Relaxed structures from a DFT study of Hf(NMe2)4 adsorbed on Si0.5Ge0.5(100), with OH on each dimer's Si and H on its Ge, on alternate sides of the row

They can include metastable forms and reference structures, such as a clean host or a free molecule. Learned potentials proposed many of the starting structures, and made any amorphous part.

A slab (C8Ge28H48HfN4O4Si28), relaxed in r2SCAN+rVV10 with the first 32 atoms held:
121
Lattice="11.0667 0 0 0 11.0667 0 0 0 35" pbc="T T F"
H 3.598 0.842 5.015
H 9.121 0.841 5.006
H 4.704 1.916 5.021
H 10.257 1.954 5.036
H 0.807 3.582 5.037
H 6.372 3.599 5.017
H 1.93 4.685 5.029
H 7.483 4.721 5.046
H 9.133 6.326 5.044
H 3.584 6.371 5
H 4.724 7.489 5.036
H 10.237 7.505 5.044
H 0.831 9.102 5.049
H 6.342 9.119 5.042
H 1.928 10.234 5.017
H 7.467 10.225 5.018
Ge 2.767 0 5.959
Ge 8.3 0 5.959
Si 0 2.767 5.959
Ge 5.533 2.767 5.959
Ge 2.767 5.533 5.959
Si 8.3 5.533 5.959
Si 0 8.3 5.959
Si 5.533 8.3 5.959
Si 1.383 1.383 7.343
Ge 6.917 1.383 7.343
Si 4.15 4.15 7.343
Ge 9.683 4.15 7.343
Si 1.383 6.917 7.343
Si 6.917 6.917 7.343
Ge 4.15 9.683 7.343
Ge 9.683 9.683 7.343
Si 2.724 2.809 8.674
Si 0.05 5.517 8.704
Ge 5.533 5.531 8.723
Ge 2.755 8.273 8.741
Si 8.26 8.302 8.687
Si 5.547 11.05 8.714
Ge 0.005 0.037 8.763
Ge 8.332 2.74 8.784
Ge 4.117 1.39 9.987
Ge 9.668 6.905 9.992
Si 1.374 4.137 10.132
Si 6.933 4.159 10.061
Si 1.403 9.689 10.067
Si 9.72 1.398 10.217
Ge 4.152 6.91 10.224
Ge 6.902 9.662 10.159
Ge 5.53 2.78 11.376
Si 8.281 5.542 11.354
Ge 11.065 8.311 11.391
Si 2.778 11.052 11.36
Si 0.043 2.77 11.557
Ge 2.728 5.487 11.64
Si 5.534 8.296 11.627
Ge 8.338 11.059 11.609
Si 1.453 1.296 12.803
Ge 9.648 4.232 12.835
Si 6.965 6.826 12.833
Si 4.088 9.754 12.84
Ge 6.835 1.416 12.915
Si 9.77 9.627 12.901
Ge 4.244 4.095 12.98
Ge 1.284 6.966 12.988
Si 5.003 0.437 14.104
Ge 3.27 2.164 14.12
Ge 7.796 3.297 14.118
Ge 8.765 7.806 14.078
Ge 2.251 8.903 14.128
Si 0.484 10.621 14.071
Si 6.101 5.072 14.181
Si 10.459 6.06 14.163
H 3.475 5.949 15.401
H 8.241 2.917 15.54
H 2.207 4.73 15.543
H 8.379 8.185 15.523
O 0.015 0.01 15.602
H 2.861 2.437 15.587
H 2.654 8.616 15.587
O 5.84 5.506 15.707
O 5.35 11.006 15.657
O 10.582 5.705 15.783
H 0.269 5.166 16.048
H 0.642 0.567 16.073
C 2.768 5.504 16.102
H 5.618 0.644 16.256
H 5.443 7.98 16.307
H 2.054 6.29 16.396
H 7.434 6.884 16.844
H 6.576 9.11 17.058
N 3.443 4.947 17.247
C 5.971 8.216 17.23
N 6.808 7.065 17.629
H 8.308 2.701 17.704
H 1.925 3.554 17.71
Hf 5.429 5.159 17.695
H 8.17 4.441 17.863
H 6.341 1.294 18.043
H 5.251 8.425 18.023
N 6.351 3.403 18.112
C 2.481 4.386 18.173
H 4.759 2.061 18.329
C 7.789 3.492 18.263
C 5.828 2.133 18.545
H 1.738 5.135 18.493
H 8.273 8.246 18.613
C 7.617 7.392 18.811
H 2.975 4.007 19.069
H 8.227 6.535 19.096
H 3.48 7.07 19.109
H 8.107 3.419 19.316
H 5.968 1.968 19.625
H 6.95 7.63 19.638
N 5.009 5.737 19.657
C 4.045 6.759 19.993
H 4.513 7.661 20.428
H 6.408 4.493 20.605
H 3.317 6.4 20.739
C 5.689 5.279 20.847
H 6.236 6.088 21.363
H 4.98 4.867 21.584

A slab (C8Ge28H48HfN4O4Si28), relaxed in r2SCAN+rVV10 with the first 32 atoms held:
121
Lattice="11.0667 0 0 0 11.0667 0 0 0 35" pbc="T T F"
H 3.598 0.842 5.015
H 9.121 0.841 5.006
H 4.704 1.916 5.021
H 10.257 1.954 5.036
H 0.807 3.582 5.037
H 6.372 3.599 5.017
H 1.93 4.685 5.029
H 7.483 4.721 5.046
H 9.133 6.326 5.044
H 3.584 6.371 5
H 4.724 7.489 5.036
H 10.237 7.505 5.044
H 0.831 9.102 5.049
H 6.342 9.119 5.042
H 1.928 10.234 5.017
H 7.467 10.225 5.018
Ge 2.767 0 5.959
Ge 8.3 0 5.959
Si 0 2.767 5.959
Ge 5.533 2.767 5.959
Ge 2.767 5.533 5.959
Si 8.3 5.533 5.959
Si 0 8.3 5.959
Si 5.533 8.3 5.959
Si 1.383 1.383 7.343
Ge 6.917 1.383 7.343
Si 4.15 4.15 7.343
Ge 9.683 4.15 7.343
Si 1.383 6.917 7.343
Si 6.917 6.917 7.343
Ge 4.15 9.683 7.343
Ge 9.683 9.683 7.343
Si 2.722 2.806 8.668
Si 0.04 5.523 8.706
Ge 5.54 5.53 8.725
Ge 2.757 8.274 8.738
Si 8.257 8.303 8.69
Si 5.555 11.043 8.714
Ge -0.001 0.043 8.763
Ge 8.329 2.741 8.786
Ge 4.122 1.385 9.972
Ge 9.652 6.906 10.007
Si 1.362 4.131 10.117
Si 6.939 4.161 10.074
Si 1.401 9.694 10.054
Si 9.703 1.392 10.223
Ge 4.175 6.928 10.219
Ge 6.912 9.663 10.174
Si 2.794 11.04 11.34
Ge 5.53 2.769 11.367
Si 8.271 5.545 11.394
Ge 11.045 8.342 11.379
Si 0.024 2.767 11.55
Ge 2.731 5.494 11.581
Ge 8.335 11.058 11.649
Si 5.554 8.304 11.656
Si 1.45 1.284 12.748
Ge 6.8 1.412 12.944
Ge 4.221 4.106 12.925
Ge 9.642 4.222 12.866
Si 6.975 6.834 12.9
Ge 1.296 6.973 12.899
Si 4.106 9.775 12.852
Si 9.775 9.623 12.952
Ge 3.216 2.208 14.068
Ge 7.76 3.304 14.129
Si 10.559 6.028 14.137
Ge 8.816 7.772 14.143
Ge 2.279 8.858 14.091
Si 0.552 10.6 14.053
Si 4.95 0.477 14.166
Si 6.04 5.053 14.175
H 2.691 2.556 15.475
O 0.264 0.022 15.619
H 8.11 2.931 15.586
H 8.418 8.15 15.581
H 2.646 8.526 15.55
O 5.232 0.032 15.725
H 8.699 0.392 15.733
O 5.613 5.385 15.726
O 10.98 5.514 15.665
H 0.851 0.721 15.925
H 0.601 6.029 16.095
H 5.301 0.736 16.414
H 6.115 4.931 16.456
H 10.193 2.36 16.582
C 8.473 0.22 16.796
H 8.84 4.747 16.856
H 7.475 10.85 16.855
H 7.904 6.235 17.006
H 9.206 10.558 17.161
H 3.19 1.757 17.509
H 4.063 3.29 17.465
C 8.209 5.322 17.534
N 8.536 1.454 17.553
C 9.851 2.062 17.584
H 10.596 1.377 18.013
C 3.951 2.358 18.024
N 7.048 4.546 17.955
N 5.215 1.646 18.102
H 9.844 2.968 18.206
H 4.414 10.753 18.24
H 5.789 6.212 18.319
Hf 7.064 2.514 18.397
H 8.823 5.631 18.392
C 5.056 0.373 18.806
C 6.198 5.338 18.842
H 6.024 10.945 18.933
H 3.552 2.592 19.024
H 5.342 4.748 19.189
H 6.746 5.693 19.726
H 4.615 0.515 19.802
H 9.336 1.556 20.358
N 7.399 2.359 20.395
H 5.456 3.061 20.815
C 8.568 1.846 21.076
C 6.362 2.731 21.335
H 8.323 0.96 21.682
H 9.001 2.593 21.758
H 6.076 1.883 21.975
H 6.677 3.55 21.999

A slab (C8Ge28H48HfN4O4Si28), relaxed in r2SCAN+rVV10 with the first 32 atoms held:
121
Lattice="11.0667 0 0 0 11.0667 0 0 0 35" pbc="T T F"
H 3.598 0.842 5.015
H 9.121 0.841 5.006
H 4.704 1.916 5.021
H 10.257 1.954 5.036
H 0.807 3.582 5.037
H 6.372 3.599 5.017
H 1.93 4.685 5.029
H 7.483 4.721 5.046
H 9.133 6.326 5.044
H 3.584 6.371 5
H 4.724 7.489 5.036
H 10.237 7.505 5.044
H 0.831 9.102 5.049
H 6.342 9.119 5.042
H 1.928 10.234 5.017
H 7.467 10.225 5.018
Ge 2.767 0 5.959
Ge 8.3 0 5.959
Si 0 2.767 5.959
Ge 5.533 2.767 5.959
Ge 2.767 5.533 5.959
Si 8.3 5.533 5.959
Si 0 8.3 5.959
Si 5.533 8.3 5.959
Si 1.383 1.383 7.343
Ge 6.917 1.383 7.343
Si 4.15 4.15 7.343
Ge 9.683 4.15 7.343
Si 1.383 6.917 7.343
Si 6.917 6.917 7.343
Ge 4.15 9.683 7.343
Ge 9.683 9.683 7.343
Si 2.724 2.806 8.672
Si 0.044 5.522 8.703
Ge 5.538 5.532 8.723
Ge 2.752 8.277 8.738
Si 8.256 8.307 8.692
Si 5.552 11.049 8.715
Ge 0 0.04 8.765
Ge 8.331 2.735 8.782
Ge 4.12 1.385 9.984
Ge 9.664 6.912 9.998
Si 1.361 4.131 10.119
Si 6.937 4.153 10.061
Si 1.4 9.693 10.064
Si 9.697 1.383 10.225
Ge 4.172 6.933 10.213
Ge 6.912 9.676 10.176
Ge 5.538 2.767 11.373
Si 8.286 5.532 11.357
Ge 11.042 8.344 11.394
Si 2.789 11.04 11.356
Si 0.02 2.757 11.542
Ge 2.728 5.505 11.579
Si 5.541 8.323 11.643
Ge 8.33 11.062 11.672
Si 1.429 1.275 12.758
Ge 9.635 4.208 12.846
Si 6.986 6.84 12.825
Ge 4.207 4.101 12.915
Ge 1.298 6.974 12.914
Si 4.11 9.791 12.878
Ge 6.795 1.424 12.975
Si 9.775 9.624 12.98
Ge 3.191 2.212 14.056
Ge 7.755 3.333 14.149
Si 6.039 5.089 14.094
Si 10.555 5.998 14.118
Ge 8.818 7.726 14.111
Ge 2.286 8.855 14.111
Si 0.566 10.591 14.102
Si 4.95 0.496 14.223
H 8.737 0.56 15.356
H 2.63 2.607 15.438
H 7.531 10.348 15.507
H 8.137 3.033 15.61
O 5.567 5.512 15.631
H 8.388 7.983 15.568
H 2.643 8.524 15.573
O 10.914 5.473 15.655
O 0.441 11.023 15.704
O 5.24 0.174 15.776
H 10.771 0.529 15.942
H 6.1 6.184 16.07
H 5.683 8.72 16.116
C 8.302 10.888 16.061
H 0.344 6.088 16.2
H 9.094 10.168 16.313
H 5.229 3.064 16.605
H 3.615 1.409 16.743
H 4.53 7.681 16.964
H 3.702 3.776 17.139
C 5.435 8.292 17.091
N 7.762 0.466 17.231
H 9.312 1.895 17.28
C 4.5 3.082 17.417
H 6.256 7.61 17.386
N 3.987 1.716 17.64
Hf 5.786 0.203 17.755
C 8.81 1.164 17.939
N 5.244 9.326 18.081
H 9.589 0.477 18.312
H 2.069 2.349 18.292
H 4.995 3.448 18.314
H 2.47 0.647 18.613
C 2.867 1.662 18.593
H 8.407 1.717 18.788
H 3.873 8.188 19.205
C 4.805 8.757 19.339
H 3.207 1.924 19.591
N 5.99 0.907 19.696
H 7.22 10.242 19.692
H 5.548 8.063 19.765
H 4.616 9.541 20.073
H 5.021 2.72 20.154
C 6.911 11.056 20.359
C 5.671 1.975 20.608
H 7.828 0.5 20.688
H 6.579 2.499 20.949
H 6.453 10.593 21.246
H 5.167 1.604 21.515

A slab (C8Ge28H48HfN4O4Si28), relaxed in r2SCAN+rVV10 with the first 32 atoms held:
121
Lattice="11.0667 0 0 0 11.0667 0 0 0 35" pbc="T T F"
H 3.598 0.842 5.015
H 9.121 0.841 5.006
H 4.704 1.916 5.021
H 10.257 1.954 5.036
H 0.807 3.582 5.037
H 6.372 3.599 5.017
H 1.93 4.685 5.029
H 7.483 4.721 5.046
H 9.133 6.326 5.044
H 3.584 6.371 5
H 4.724 7.489 5.036
H 10.237 7.505 5.044
H 0.831 9.102 5.049
H 6.342 9.119 5.042
H 1.928 10.234 5.017
H 7.467 10.225 5.018
Ge 2.767 0 5.959
Ge 8.3 0 5.959
Si 0 2.767 5.959
Ge 5.533 2.767 5.959
Ge 2.767 5.533 5.959
Si 8.3 5.533 5.959
Si 0 8.3 5.959
Si 5.533 8.3 5.959
Si 1.383 1.383 7.343
Ge 6.917 1.383 7.343
Si 4.15 4.15 7.343
Ge 9.683 4.15 7.343
Si 1.383 6.917 7.343
Si 6.917 6.917 7.343
Ge 4.15 9.683 7.343
Ge 9.683 9.683 7.343
Si 2.724 2.812 8.678
Si 0.05 5.516 8.709
Ge 5.533 5.528 8.721
Ge 2.768 8.265 8.737
Si 8.256 8.302 8.688
Si 5.54 11.057 8.723
Ge -0.001 0.039 8.755
Ge 8.329 2.748 8.78
Ge 4.125 1.413 10.008
Ge 9.652 6.894 9.997
Si 1.409 9.691 10.036
Si 1.383 4.145 10.141
Si 6.926 4.155 10.064
Si 9.715 1.405 10.204
Ge 4.154 6.894 10.229
Ge 6.889 9.651 10.162
Si 2.758 11.062 11.339
Ge 5.536 2.806 11.42
Si 8.248 5.543 11.371
Ge 0.013 8.307 11.35
Si 0.035 2.777 11.547
Si 5.526 8.278 11.645
Ge 8.331 11.063 11.583
Ge 2.784 5.443 11.668
Si 1.47 1.331 12.791
Ge 9.607 4.214 12.824
Si 9.805 9.66 12.83
Si 4.059 9.758 12.81
Ge 6.832 1.391 12.925
Si 6.984 6.84 12.891
Ge 1.306 6.962 12.942
Ge 4.383 4.168 13.089
Ge 8.825 7.871 14.036
Si 0.476 10.674 14.032
Si 4.995 0.416 14.091
Ge 3.293 2.192 14.096
Si 10.474 6.064 14.087
Ge 2.2 8.931 14.096
Ge 7.785 3.237 14.172
Si 6.293 5.218 14.514
H 4.891 7.836 14.922
H 3.206 5.972 14.968
H 2.801 2.414 15.546
H 8.356 2.815 15.545
H 8.461 8.286 15.475
O 0.066 0.133 15.558
H 2.568 8.654 15.573
O 5.458 10.992 15.621
O 10.572 5.621 15.707
N 5.145 5.926 15.848
H 3.579 4.509 15.891
H 10.981 4.765 15.873
H 8.418 5.433 15.854
C 3.719 5.588 15.858
O 7.466 5.613 15.904
C 5.263 7.407 15.859
H 6.303 7.717 15.982
H 10.466 10.678 16.012
H 4.787 10.497 16.101
H 3.251 6.041 16.736
H 4.662 7.806 16.68
H 4.953 1.819 17.161
H 9.05 7.189 17.326
H 7.351 1.654 17.627
H 4.075 3.284 17.603
Hf 6.309 5.343 17.748
C 4.893 2.624 17.904
N 6.147 3.347 17.994
C 7.237 2.462 18.362
H 8.18 3.011 18.409
C 9.086 6.875 18.368
H 10.071 6.418 18.539
N 8.012 5.961 18.668
H 4.615 2.175 18.869
N 4.938 6.293 18.955
H 9.034 7.777 19
H 4.392 8.345 19.044
H 3.494 4.768 19.115
H 2.82 6.406 19.081
H 6.136 8.018 19.081
H 7.06 1.997 19.343
C 3.667 5.797 19.437
C 5.162 7.648 19.416
C 8.034 5.551 20.061
H 7.205 4.869 20.286
H 8.966 5.024 20.31
H 3.624 5.808 20.537
H 5.142 7.71 20.514
H 7.942 6.41 20.743

A slab (C8Ge28H48HfN4O4Si28), relaxed in r2SCAN+rVV10 with the first 32 atoms held:
121
Lattice="11.0667 0 0 0 11.0667 0 0 0 35" pbc="T T F"
H 3.598 0.842 5.015
H 9.121 0.841 5.006
H 4.704 1.916 5.021
H 10.257 1.954 5.036
H 0.807 3.582 5.037
H 6.372 3.599 5.017
H 1.93 4.685 5.029
H 7.483 4.721 5.046
H 9.133 6.326 5.044
H 3.584 6.371 5
H 4.724 7.489 5.036
H 10.237 7.505 5.044
H 0.831 9.102 5.049
H 6.342 9.119 5.042
H 1.928 10.234 5.017
H 7.467 10.225 5.018
Ge 2.767 0 5.959
Ge 8.3 0 5.959
Si 0 2.767 5.959
Ge 5.533 2.767 5.959
Ge 2.767 5.533 5.959
Si 8.3 5.533 5.959
Si 0 8.3 5.959
Si 5.533 8.3 5.959
Si 1.383 1.383 7.343
Ge 6.917 1.383 7.343
Si 4.15 4.15 7.343
Ge 9.683 4.15 7.343
Si 1.383 6.917 7.343
Si 6.917 6.917 7.343
Ge 4.15 9.683 7.343
Ge 9.683 9.683 7.343
Si 2.724 2.81 8.674
Si 0.05 5.517 8.703
Ge 5.532 5.532 8.723
Ge 2.755 8.274 8.741
Si 8.26 8.303 8.687
Si 5.546 11.051 8.714
Ge 0.004 0.037 8.763
Ge 8.332 2.74 8.784
Ge 4.117 1.392 9.988
Ge 9.668 6.906 9.992
Si 1.374 4.138 10.132
Si 6.933 4.16 10.062
Si 1.402 9.69 10.067
Si 9.719 1.399 10.217
Ge 4.152 6.911 10.224
Ge 6.902 9.663 10.159
Ge 5.528 2.783 11.378
Si 8.281 5.543 11.354
Ge 11.064 8.312 11.391
Si 2.777 11.053 11.36
Si 0.041 2.772 11.557
Ge 2.727 5.488 11.64
Si 5.533 8.298 11.627
Ge 8.337 11.06 11.61
Si 1.452 1.297 12.802
Ge 9.647 4.233 12.837
Si 6.966 6.828 12.831
Si 4.087 9.757 12.841
Ge 6.833 1.419 12.917
Si 9.769 9.629 12.901
Ge 4.244 4.1 12.984
Ge 1.283 6.968 12.988
Si 4.999 0.441 14.104
Ge 3.267 2.169 14.12
Ge 7.794 3.3 14.12
Ge 8.764 7.808 14.077
Ge 2.25 8.905 14.128
Si 0.483 10.623 14.07
Si 6.101 5.078 14.183
Si 10.46 6.063 14.165
H 3.48 5.964 15.416
H 8.239 2.918 15.541
H 8.373 8.188 15.521
O 0.014 0.013 15.601
H 2.854 2.44 15.586
H 2.214 4.742 15.559
H 2.654 8.62 15.587
O 5.845 5.524 15.707
O 5.34 11.012 15.659
O 10.587 5.711 15.785
H 0.638 0.574 16.071
H 0.278 5.179 16.05
C 2.776 5.516 16.119
H 5.606 0.649 16.26
H 5.388 7.989 16.32
H 2.062 6.3 16.418
H 7.409 6.935 16.84
H 6.511 9.14 17.052
C 5.924 8.238 17.236
N 3.456 4.955 17.26
N 6.785 7.103 17.63
H 8.372 2.802 17.676
H 1.943 3.556 17.72
Hf 5.444 5.175 17.698
H 8.178 4.532 17.875
H 6.45 1.326 17.965
H 5.21 8.438 18.036
N 6.393 3.429 18.097
C 2.498 4.387 18.186
H 4.844 2.035 18.284
C 7.826 3.562 18.253
C 5.912 2.132 18.495
H 1.754 5.132 18.512
H 8.229 8.318 18.605
C 7.596 7.447 18.806
H 2.997 4.004 19.078
H 8.229 6.604 19.083
H 3.483 7.052 19.152
H 8.146 3.477 19.305
H 6.064 1.94 19.569
H 6.929 7.666 19.638
N 5.034 5.732 19.669
C 4.063 6.741 20.026
H 4.527 7.645 20.461
H 6.456 4.495 20.593
C 5.734 5.274 20.847
H 3.35 6.369 20.779
H 6.281 6.085 21.359
H 5.038 4.854 21.592

A slab (C8Ge28H48HfN4O4Si28), relaxed in r2SCAN+rVV10 with the first 32 atoms held:
121
Lattice="11.0667 0 0 0 11.0667 0 0 0 35" pbc="T T F"
H 3.598 0.842 5.015
H 9.121 0.841 5.006
H 4.704 1.916 5.021
H 10.257 1.954 5.036
H 0.807 3.582 5.037
H 6.372 3.599 5.017
H 1.93 4.685 5.029
H 7.483 4.721 5.046
H 9.133 6.326 5.044
H 3.584 6.371 5
H 4.724 7.489 5.036
H 10.237 7.505 5.044
H 0.831 9.102 5.049
H 6.342 9.119 5.042
H 1.928 10.234 5.017
H 7.467 10.225 5.018
Ge 2.767 0 5.959
Ge 8.3 0 5.959
Si 0 2.767 5.959
Ge 5.533 2.767 5.959
Ge 2.767 5.533 5.959
Si 8.3 5.533 5.959
Si 0 8.3 5.959
Si 5.533 8.3 5.959
Si 1.383 1.383 7.343
Ge 6.917 1.383 7.343
Si 4.15 4.15 7.343
Ge 9.683 4.15 7.343
Si 1.383 6.917 7.343
Si 6.917 6.917 7.343
Ge 4.15 9.683 7.343
Ge 9.683 9.683 7.343
Si 2.725 2.809 8.672
Si 0.044 5.521 8.708
Ge 5.532 5.529 8.721
Ge 2.752 8.278 8.74
Si 8.261 8.303 8.689
Si 5.551 11.046 8.716
Ge 0 0.04 8.761
Ge 8.333 2.741 8.783
Ge 4.118 1.387 9.983
Ge 9.662 6.909 10.006
Si 1.369 4.134 10.127
Si 6.936 4.16 10.06
Si 1.393 9.693 10.064
Si 9.717 1.399 10.218
Ge 4.156 6.916 10.214
Ge 6.912 9.662 10.167
Ge 5.547 2.763 11.371
Si 8.268 5.545 11.368
Ge 11.059 8.325 11.401
Si 2.771 11.055 11.352
Si 0.036 2.773 11.559
Ge 2.72 5.497 11.616
Si 5.536 8.294 11.625
Ge 8.351 11.059 11.624
Si 1.436 1.288 12.803
Ge 9.649 4.241 12.839
Si 4.09 9.757 12.815
Ge 6.843 1.409 12.938
Ge 4.247 4.109 12.934
Si 6.963 6.837 12.858
Si 9.784 9.639 12.935
Ge 1.299 6.978 12.976
Ge 3.29 2.17 14.048
Si 5.004 0.419 14.111
Ge 7.798 3.307 14.126
Si 10.477 6.085 14.134
Ge 8.761 7.82 14.098
Ge 2.282 8.894 14.123
Si 0.523 10.609 14.114
Si 6.084 5.057 14.157
H 2.859 2.498 15.524
H 8.365 8.148 15.547
H 8.21 2.986 15.579
H 2.307 4.84 15.58
H 2.694 8.595 15.574
O 5.767 5.444 15.717
O 10.789 5.704 15.723
O 0.149 11.038 15.657
O 5.283 11.024 15.659
H 3.3 6.262 15.909
H 0.764 0.556 16.151
H 0.632 3.421 16.185
H 5.041 4.946 16.187
H 10.008 5.516 16.252
H 4.962 0.572 16.363
C 2.74 5.444 16.381
H 10.453 2.202 16.452
C 0.185 2.773 16.943
H 1.913 5.894 16.942
N 3.617 4.636 17.228
H 6.76 1.307 17.422
N 1.184 1.897 17.546
H 6.105 2.946 17.49
H 10.768 3.425 17.691
Hf 3.087 2.699 17.823
H 4.742 6.325 17.837
N 4.704 1.434 17.939
C 6.066 1.962 17.965
H 10.887 0.38 18.129
H 5.246 10.46 18.158
C 4.193 5.485 18.279
C 4.605 0.15 18.626
C 0.577 1.045 18.564
H 3.578 10.842 18.587
H 4.895 4.917 18.894
H 3.419 5.897 18.939
H 1.332 0.422 19.047
H 6.441 2.06 18.994
H 0.086 1.641 19.347
H 1.045 3.958 19.448
H 4.897 0.237 19.681
N 2.913 3.05 19.812
C 1.751 3.788 20.268
H 4.765 2.36 20.509
H 2.03 4.772 20.673
C 3.884 2.892 20.868
H 1.21 3.25 21.06
H 4.217 3.866 21.261
H 3.471 2.328 21.717

A slab (C8Ge28H48HfN4O4Si28), relaxed in r2SCAN+rVV10 with the first 32 atoms held:
121
Lattice="11.0667 0 0 0 11.0667 0 0 0 35" pbc="T T F"
H 3.598 0.842 5.015
H 9.121 0.841 5.006
H 4.704 1.916 5.021
H 10.257 1.954 5.036
H 0.807 3.582 5.037
H 6.372 3.599 5.017
H 1.93 4.685 5.029
H 7.483 4.721 5.046
H 9.133 6.326 5.044
H 3.584 6.371 5
H 4.724 7.489 5.036
H 10.237 7.505 5.044
H 0.831 9.102 5.049
H 6.342 9.119 5.042
H 1.928 10.234 5.017
H 7.467 10.225 5.018
Ge 2.767 0 5.959
Ge 8.3 0 5.959
Si 0 2.767 5.959
Ge 5.533 2.767 5.959
Ge 2.767 5.533 5.959
Si 8.3 5.533 5.959
Si 0 8.3 5.959
Si 5.533 8.3 5.959
Si 1.383 1.383 7.343
Ge 6.917 1.383 7.343
Si 4.15 4.15 7.343
Ge 9.683 4.15 7.343
Si 1.383 6.917 7.343
Si 6.917 6.917 7.343
Ge 4.15 9.683 7.343
Ge 9.683 9.683 7.343
Si 2.725 2.807 8.672
Si 0.048 5.52 8.706
Ge 5.541 5.523 8.721
Ge 2.751 8.278 8.739
Si 8.261 8.305 8.689
Si 5.553 11.052 8.718
Ge 11.057 0.044 8.759
Ge 8.33 2.736 8.787
Ge 4.124 1.395 9.989
Ge 9.667 6.913 10
Si 1.363 4.125 10.126
Si 6.936 4.15 10.072
Si 1.385 9.698 10.051
Si 9.703 1.39 10.231
Ge 4.171 6.918 10.202
Ge 6.926 9.679 10.169
Si 2.761 11.058 11.33
Ge 5.541 2.769 11.402
Si 8.29 5.534 11.36
Ge 11.043 8.347 11.397
Si 0.025 2.757 11.562
Ge 2.734 5.493 11.585
Si 5.554 8.307 11.606
Ge 8.343 11.065 11.676
Si 1.437 1.282 12.791
Si 6.995 6.848 12.822
Si 4.091 9.763 12.776
Ge 9.635 4.215 12.858
Ge 1.299 6.965 12.907
Ge 6.807 1.411 12.998
Ge 4.211 4.106 12.952
Si 9.791 9.634 12.991
Si 4.9 0.446 14.117
Ge 3.213 2.206 14.095
Si 6.044 5.117 14.118
Si 10.554 6.012 14.131
Ge 8.817 7.75 14.118
Ge 2.315 8.843 14.073
Si 0.584 10.58 14.122
Ge 7.756 3.34 14.166
H 2.744 8.5 15.514
H 2.797 2.498 15.551
H 8.176 3.037 15.625
O 5.598 5.607 15.645
H 8.376 8.035 15.569
O 10.914 5.497 15.667
H 7.515 10.563 15.729
O 0.356 11.002 15.704
O 5.06 11.047 15.661
H 6.183 6.247 16.063
H 1.184 0.01 16.221
H 0.451 6.049 16.171
H 9.002 11.043 16.59
H 5.373 2.897 16.651
C 7.958 10.732 16.71
H 7.207 1.529 16.913
H 5.708 8.561 16.85
H 7.937 9.793 17.264
N 7.159 0.66 17.445
Hf 4.718 0.181 17.6
C 5.174 3.171 17.695
H 4.407 3.958 17.661
H 1.039 9.598 17.843
C 5.601 8.361 17.922
H 2.674 8.926 17.908
N 2.614 11.036 17.861
H 0.717 0.935 18.003
H 2.123 2.012 18.032
H 4.846 7.566 18.038
H 6.095 3.635 18.09
H 6.559 7.952 18.284
C 2.049 9.751 18.254
C 1.754 1.038 18.357
N 4.747 2.026 18.468
N 5.223 9.566 18.631
H 8.814 1.187 18.686
C 7.754 0.917 18.763
H 7.207 1.717 19.259
H 7.666 0.01 19.364
H 1.958 9.665 19.35
H 1.703 1.044 19.459
C 4.378 2.386 19.813
H 3.575 3.139 19.832
C 5.029 9.326 20.041
H 4.281 8.54 20.222
H 4.016 1.512 20.363
H 5.227 2.806 20.377
H 5.96 9.009 20.536
H 4.683 10.234 20.544
